Relaxed structures from a DFT study of Pt on In's site in In2O3 (Ia-3)

They can include metastable forms and reference structures, such as a clean host or a free molecule. Learned potentials proposed many of the starting structures, and made any amorphous part.

A periodic cell (In63O96Pt, charge +1), relaxed in HSE06:
160
Lattice="-10.1395 0 10.1395 -10.1395 0 -10.1395 0 -10.1395 -10.1395" pbc="T T T"
In -10.494 -10.138 -17.76
O -8.975 -9.029 -16.772
O -11.794 -8.879 -16.437
In -10.142 -7.621 -15.562
In -7.607 -9.802 -15.204
O -13.627 -8.948 -14.1
O -9.033 -8.578 -14.018
O -11.25 -6.633 -14.044
O -6.265 -9.023 -13.641
In -12.668 -7.606 -12.677
In -7.605 -7.604 -12.674
In -10.478 -5.064 -12.675
O -11.33 -9.021 -11.705
O -8.945 -6.186 -11.707
O -14.09 -8.573 -11.34
O -3.961 -8.576 -11.304
O -6.178 -6.63 -11.33
O -11.706 -6.262 -11.271
O -11.256 -3.501 -11.334
O -8.563 -8.943 -11.247
In -10.136 -7.605 -10.482
In -12.672 -9.797 -10.138
In -2.552 -9.786 -10.138
In -7.604 -5.407 -10.144
In -12.676 -4.727 -10.144
In -15.209 -7.607 -9.797
In -5.069 -7.588 -9.786
In -10.135 -2.533 -9.802
O -16.776 -8.95 -9.021
O -6.59 -8.948 -9.015
O -13.644 -6.264 -9.027
O -8.572 -3.874 -9.023
O -11.704 -1.165 -9.03
O -11.253 -8.573 -8.945
O -1.229 -8.485 -8.879
O -9.009 -6.635 -8.947
O -3.416 -6.33 -8.911
O -14.092 -3.504 -8.95
O -14.016 -9.027 -8.573
O -16.411 -6.189 -8.573
O -6.235 -6.179 -8.576
O -11.332 -3.938 -8.574
O -8.949 -1.107 -8.579
O -3.81 -8.911 -8.486
In -10.482 -10.138 -7.601
In -5.411 -10.125 -7.581
In -17.748 -7.611 -7.606
In -12.675 -7.604 -7.604
In -7.602 -7.598 -7.602
Pt -2.536 -7.604 -7.604
In -14.868 -5.071 -7.607
In -9.797 -5.065 -7.604
In -4.717 -5.071 -7.588
In -12.677 -2.532 -7.611
In -7.605 -2.534 -7.604
O -1.261 -6.298 -6.723
O -14.019 -1.109 -6.652
O -8.939 -9.019 -6.636
O -11.335 -6.182 -6.636
O -16.411 -3.957 -6.638
O -6.261 -3.962 -6.63
O -16.341 -8.574 -6.262
O -6.18 -8.556 -6.26
O -3.842 -6.723 -6.33
O -14.097 -6.635 -6.264
O -9.033 -3.492 -6.266
O -11.264 -1.519 -6.261
O -11.706 -8.945 -6.182
O -18.761 -6.26 -6.194
O -8.574 -6.259 -6.188
O -13.643 -3.868 -6.189
O -3.507 -3.904 -6.179
O -6.638 -1.195 -6.186
In -10.142 -7.601 -5.411
In -15.216 -2.54 -5.415
In -5.076 -2.536 -5.407
In -7.611 -9.794 -5.063
In -12.678 -5.411 -5.071
In -2.519 -5.423 -5.071
In -17.756 -4.727 -5.073
In -7.611 -4.725 -5.066
In -12.699 -0.34 -5.084
In -15.214 -7.604 -4.727
In -5.057 -7.628 -4.729
In -10.144 -2.524 -4.727
O -16.787 -6.265 -3.962
O -6.626 -6.272 -3.968
O -11.708 -3.869 -3.958
O -1.561 -3.878 -3.962
O -8.576 -1.195 -3.951
O -13.645 -8.947 -3.938
O -9.029 -8.571 -3.868
O -11.26 -6.636 -3.868
O -16.328 -3.507 -3.878
O -6.189 -3.506 -3.875
O -14.099 -1.565 -3.881
O -3.954 -1.568 -3.874
O -3.879 -6.194 -3.55
O -6.259 -9.028 -3.504
O -14.021 -6.188 -3.504
O -19.085 -3.951 -3.505
O -8.948 -3.952 -3.507
O -11.343 -1.101 -3.515
In -9.798 -10.136 -2.524
In -12.682 -7.602 -2.532
In -7.605 -7.604 -2.535
In -15.554 -5.066 -2.54
In -10.485 -5.063 -2.54
In -5.413 -5.073 -2.545
In -17.742 -2.532 -2.537
In -12.675 -2.535 -2.535
In -7.608 -2.537 -2.532
In -2.536 -2.535 -2.535
In -14.865 -0.006 -2.529
In -9.796 -0.003 -2.529
In -4.733 -0.005 -2.533
O -8.952 -6.18 -1.565
O -14.007 -3.968 -1.555
O -3.874 -3.962 -1.577
O -16.402 -1.117 -1.563
O -6.265 -1.118 -1.564
O -11.331 -9.015 -1.519
O -6.182 -6.637 -1.201
O -11.251 -3.504 -1.188
O -19.161 -1.564 -1.195
O -9.022 -1.563 -1.191
O -8.585 -8.936 -1.101
O -11.723 -6.26 -1.109
O -16.774 -3.874 -1.118
O -6.633 -3.878 -1.118
O -13.642 -1.201 -1.112
O -3.51 -1.191 -1.107
In -10.154 -7.581 -0.34
In -15.206 -2.546 -0.342
In -5.074 -2.54 -0.344
In -7.6 -5.414 -0.006
In -12.651 -4.729 0.014
In -17.739 -0.344 -0.003
In -7.594 -0.342 0.004
In -10.134 -2.529 0.345
O -8.575 -3.881 1.111
O -11.707 -1.201 1.12
O -9.031 -6.652 1.191
O -14.086 -3.551 1.191
O -16.318 -1.577 1.196
O -6.172 -1.555 1.203
O -11.331 -3.96 1.583
O -8.939 -1.112 1.568
In -9.8 -5.083 2.512
In -12.673 -2.537 2.542
In -7.605 -2.535 2.535
In -15.553 -0.004 2.535
O -14.018 -1.131 3.505
O -9.039 -3.514 3.867
O -11.258 -1.565 3.88
O -6.636 -1.188 3.959
In -12.675 -0.342 5.074
In -10.137 -2.529 5.414
O -8.578 -1.191 6.188
O -11.337 -1.107 6.647

A periodic cell (In63O96Pt, charge +1), relaxed in DD-r2SCAN (23.2% exact exchange):
160
Lattice="-10.079 0 10.079 -10.079 0 -10.079 0 -10.079 -10.079" pbc="T T T"
In -10.429 -10.078 -17.654
O -8.919 -8.978 -16.671
O -11.721 -8.827 -16.332
In -10.081 -7.576 -15.467
In -7.561 -9.745 -15.112
O -13.546 -8.892 -14.018
O -11.181 -6.593 -13.957
O -8.982 -8.528 -13.931
O -6.231 -8.972 -13.559
In -12.594 -7.56 -12.601
In -7.56 -7.559 -12.598
In -10.414 -5.034 -12.599
O -11.265 -8.97 -11.635
O -8.89 -6.146 -11.638
O -14.009 -8.521 -11.274
O -6.138 -6.591 -11.265
O -11.186 -3.48 -11.269
O -8.512 -8.888 -11.176
O -3.939 -8.525 -11.239
O -11.636 -6.226 -11.2
In -10.076 -7.559 -10.419
In -12.597 -9.74 -10.077
In -2.537 -9.73 -10.077
In -7.559 -5.374 -10.084
In -12.6 -4.699 -10.082
In -15.118 -7.562 -9.739
In -5.039 -7.543 -9.729
In -10.074 -2.519 -9.744
O -16.676 -8.894 -8.969
O -6.552 -8.893 -8.965
O -13.562 -6.229 -8.975
O -8.52 -3.849 -8.972
O -11.634 -1.161 -8.978
O -11.183 -8.522 -8.889
O -8.958 -6.596 -8.892
O -3.399 -6.291 -8.864
O -14.01 -3.483 -8.893
O -1.215 -8.438 -8.826
O -13.93 -8.976 -8.521
O -16.316 -6.15 -8.521
O -6.201 -6.14 -8.525
O -11.266 -3.918 -8.523
O -8.893 -1.098 -8.527
O -3.788 -8.865 -8.437
In -17.642 -7.565 -7.559
In -12.6 -7.559 -7.559
In -7.557 -7.554 -7.558
Pt -2.521 -7.559 -7.559
In -14.78 -5.041 -7.562
In -9.74 -5.036 -7.559
In -12.6 -2.517 -7.564
In -7.56 -2.52 -7.559
In -5.378 -10.066 -7.537
In -4.691 -5.041 -7.542
O -1.253 -6.254 -6.68
O -8.884 -8.969 -6.597
O -11.269 -6.142 -6.596
O -16.315 -3.937 -6.598
O -6.227 -3.942 -6.59
O -13.932 -1.1 -6.613
O -3.826 -6.681 -6.291
O -16.241 -8.523 -6.226
O -6.14 -8.505 -6.226
O -14.017 -6.597 -6.228
O -18.647 -6.226 -6.152
O -8.982 -3.472 -6.23
O -11.193 -1.512 -6.225
O -11.637 -8.889 -6.142
O -8.523 -6.225 -6.148
O -3.486 -3.879 -6.14
O -13.561 -3.844 -6.149
O -6.6 -1.19 -6.146
In -10.081 -7.556 -5.378
In -15.125 -2.525 -5.382
In -5.046 -2.521 -5.373
In -12.621 -0.337 -5.052
In -7.565 -9.736 -5.033
In -12.603 -5.379 -5.04
In -2.504 -5.389 -5.04
In -17.649 -4.7 -5.042
In -7.567 -4.698 -5.035
In -15.123 -7.559 -4.698
In -5.027 -7.581 -4.702
In -10.083 -2.51 -4.699
O -13.563 -8.893 -3.917
O -16.687 -6.231 -3.941
O -6.587 -6.237 -3.947
O -1.552 -3.853 -3.941
O -11.639 -3.844 -3.936
O -16.227 -3.485 -3.853
O -14.017 -1.556 -3.856
O -8.525 -1.191 -3.929
O -8.977 -8.52 -3.843
O -11.19 -6.597 -3.843
O -6.15 -3.485 -3.848
O -3.934 -1.56 -3.848
O -6.223 -8.977 -3.483
O -3.854 -6.153 -3.527
O -13.934 -6.149 -3.482
O -18.969 -3.93 -3.484
O -8.894 -3.932 -3.484
O -11.278 -1.092 -3.493
In -9.74 -10.076 -2.509
In -12.605 -7.559 -2.516
In -7.56 -7.559 -2.519
In -15.461 -5.036 -2.526
In -10.423 -5.034 -2.524
In -5.38 -5.043 -2.529
In -17.636 -2.517 -2.522
In -12.6 -2.52 -2.519
In -7.563 -2.523 -2.516
In -2.521 -2.52 -2.519
In -14.776 -0.006 -2.515
In -9.738 -0.004 -2.512
In -4.706 -0.006 -2.518
O -8.897 -6.142 -1.555
O -3.849 -3.941 -1.567
O -16.306 -1.108 -1.554
O -6.231 -1.109 -1.554
O -11.266 -8.966 -1.511
O -13.922 -3.948 -1.545
O -6.143 -6.599 -1.195
O -11.182 -3.484 -1.182
O -19.049 -1.555 -1.19
O -8.972 -1.554 -1.185
O -8.533 -8.881 -1.091
O -11.654 -6.227 -1.099
O -6.595 -3.853 -1.107
O -16.674 -3.849 -1.109
O -13.56 -1.196 -1.102
O -3.489 -1.187 -1.097
In -10.093 -7.538 -0.337
In -15.116 -2.53 -0.339
In -5.044 -2.527 -0.341
In -7.555 -5.382 -0.005
In -12.578 -4.702 0.014
In -17.632 -0.342 -0.003
In -7.55 -0.34 0.004
In -10.074 -2.515 0.344
O -8.524 -3.857 1.103
O -11.638 -1.196 1.111
O -8.981 -6.614 1.188
O -14.006 -3.528 1.187
O -16.218 -1.567 1.192
O -6.132 -1.546 1.198
O -11.267 -3.94 1.575
O -8.884 -1.103 1.56
In -9.743 -5.053 2.499
In -12.599 -2.522 2.526
In -7.56 -2.52 2.52
In -15.46 -0.004 2.52
In -10.419 0.001 2.524
O -13.933 -1.122 3.484
O -8.988 -3.493 3.843
O -11.189 -1.557 3.855
O -6.596 -1.183 3.938
In -12.599 -0.34 5.044
In -10.076 -2.513 5.382
O -8.526 -1.186 6.148
O -11.271 -1.098 6.607

A periodic cell (In63O96Pt, charge +1), relaxed in r2SCAN:
160
Lattice="-10.1569 0 10.1569 -10.1569 0 -10.1569 0 -10.1569 -10.1569" pbc="T T T"
O -8.986 -9.048 -16.801
O -11.808 -8.901 -16.459
In -10.158 -7.636 -15.585
In -7.619 -9.82 -15.229
O -13.649 -8.962 -14.125
O -11.267 -6.645 -14.063
O -9.049 -8.593 -14.039
O -6.277 -9.04 -13.663
In -12.691 -7.618 -12.698
In -7.619 -7.618 -12.696
In -10.495 -5.073 -12.696
O -11.35 -9.038 -11.727
O -8.96 -6.196 -11.728
O -14.116 -8.586 -11.36
O -6.189 -6.643 -11.352
O -11.275 -3.506 -11.355
O -8.577 -8.958 -11.264
O -3.97 -8.591 -11.328
O -11.727 -6.273 -11.287
In -10.154 -7.618 -10.5
In -12.694 -9.814 -10.155
In -2.558 -9.806 -10.157
In -7.618 -5.416 -10.162
In -12.697 -4.736 -10.16
In -15.235 -7.621 -9.813
In -5.08 -7.6 -9.806
In -10.152 -2.539 -9.819
O -16.807 -8.964 -9.037
O -6.605 -8.963 -9.033
O -11.271 -8.587 -8.959
O -9.027 -6.648 -8.961
O -13.666 -6.276 -9.043
O -8.586 -3.88 -9.039
O -14.117 -3.508 -8.963
O -11.724 -1.172 -9.047
O -1.225 -8.507 -8.9
O -3.429 -6.335 -8.932
O -14.039 -9.044 -8.586
O -16.44 -6.199 -8.585
O -6.251 -6.188 -8.59
O -11.352 -3.948 -8.587
O -8.962 -1.109 -8.592
O -3.823 -8.933 -8.506
In -10.501 -10.156 -7.614
In -5.421 -10.144 -7.596
In -17.778 -7.624 -7.618
In -12.697 -7.618 -7.617
In -7.616 -7.611 -7.616
Pt -2.54 -7.618 -7.617
In -14.893 -5.08 -7.62
In -9.814 -5.075 -7.617
In -4.729 -5.078 -7.599
In -12.698 -2.537 -7.623
In -7.619 -2.539 -7.617
In -10.508 0 -7.635
O -1.257 -6.303 -6.728
O -16.439 -3.966 -6.65
O -14.041 -1.11 -6.665
O -8.954 -9.037 -6.649
O -11.355 -6.192 -6.648
O -6.275 -3.97 -6.642
O -16.367 -8.588 -6.273
O -6.189 -8.57 -6.273
O -3.855 -6.729 -6.334
O -14.123 -6.649 -6.275
O -9.05 -3.498 -6.277
O -11.281 -1.525 -6.272
O -11.728 -8.96 -6.191
O -18.79 -6.272 -6.201
O -8.587 -6.271 -6.197
O -13.665 -3.875 -6.198
O -3.513 -3.907 -6.187
O -6.651 -1.198 -6.195
In -10.159 -7.615 -5.421
In -15.242 -2.544 -5.424
In -5.085 -2.54 -5.415
In -7.623 -9.811 -5.072
In -12.7 -5.422 -5.079
In -2.522 -5.429 -5.078
In -17.786 -4.735 -5.081
In -7.626 -4.733 -5.074
In -12.719 -0.341 -5.091
In -15.24 -7.618 -4.734
In -5.066 -7.639 -4.737
In -10.161 -2.529 -4.734
O -16.817 -6.278 -3.97
O -6.64 -6.284 -3.976
O -11.73 -3.875 -3.965
O -1.565 -3.883 -3.969
O -8.59 -1.199 -3.958
O -13.667 -8.962 -3.947
O -9.045 -8.585 -3.874
O -11.278 -6.65 -3.874
O -16.354 -3.511 -3.884
O -6.199 -3.51 -3.879
O -14.124 -1.57 -3.887
O -3.962 -1.572 -3.88
O -3.886 -6.201 -3.553
O -6.27 -9.044 -3.508
O -14.044 -6.198 -3.508
O -19.116 -3.959 -3.51
O -8.964 -3.961 -3.51
O -11.363 -1.102 -3.518
In -9.814 -10.154 -2.529
In -12.703 -7.617 -2.536
In -7.619 -7.618 -2.539
In -15.581 -5.075 -2.545
In -10.504 -5.073 -2.543
In -5.423 -5.082 -2.549
In -17.772 -2.536 -2.542
In -12.697 -2.539 -2.539
In -7.622 -2.542 -2.535
In -2.54 -2.539 -2.539
In -14.89 -0.006 -2.534
In -9.813 -0.004 -2.532
In -4.742 -0.006 -2.538
O -8.967 -6.191 -1.569
O -14.031 -3.976 -1.559
O -3.88 -3.97 -1.58
O -16.43 -1.118 -1.567
O -6.278 -1.12 -1.567
O -11.351 -9.034 -1.525
O -6.192 -6.651 -1.203
O -11.27 -3.509 -1.19
O -19.195 -1.568 -1.198
O -9.04 -1.568 -1.193
O -8.598 -8.952 -1.101
O -11.745 -6.274 -1.109
O -16.804 -3.88 -1.119
O -6.647 -3.885 -1.117
O -13.664 -1.203 -1.112
O -3.515 -1.196 -1.108
In -10.171 -7.596 -0.34
In -15.233 -2.549 -0.343
In -5.083 -2.546 -0.344
In -7.614 -5.425 -0.005
In -12.675 -4.738 0.014
In -17.769 -0.345 -0.003
In -7.609 -0.344 0.004
In -10.152 -2.535 0.347
O -8.589 -3.888 1.113
O -11.729 -1.204 1.121
O -9.048 -6.666 1.196
O -14.113 -3.553 1.195
O -16.344 -1.581 1.2
O -6.182 -1.56 1.206
O -11.353 -3.969 1.588
O -8.955 -1.113 1.573
In -9.817 -5.092 2.518
In -12.696 -2.542 2.546
In -7.619 -2.539 2.54
In -15.58 -0.004 2.54
O -14.042 -1.131 3.51
O -9.055 -3.519 3.874
O -11.277 -1.57 3.886
O -6.649 -1.191 3.967
In -12.697 -0.343 5.083
In -10.154 -2.532 5.424
O -8.59 -1.194 6.197
O -11.357 -1.108 6.66
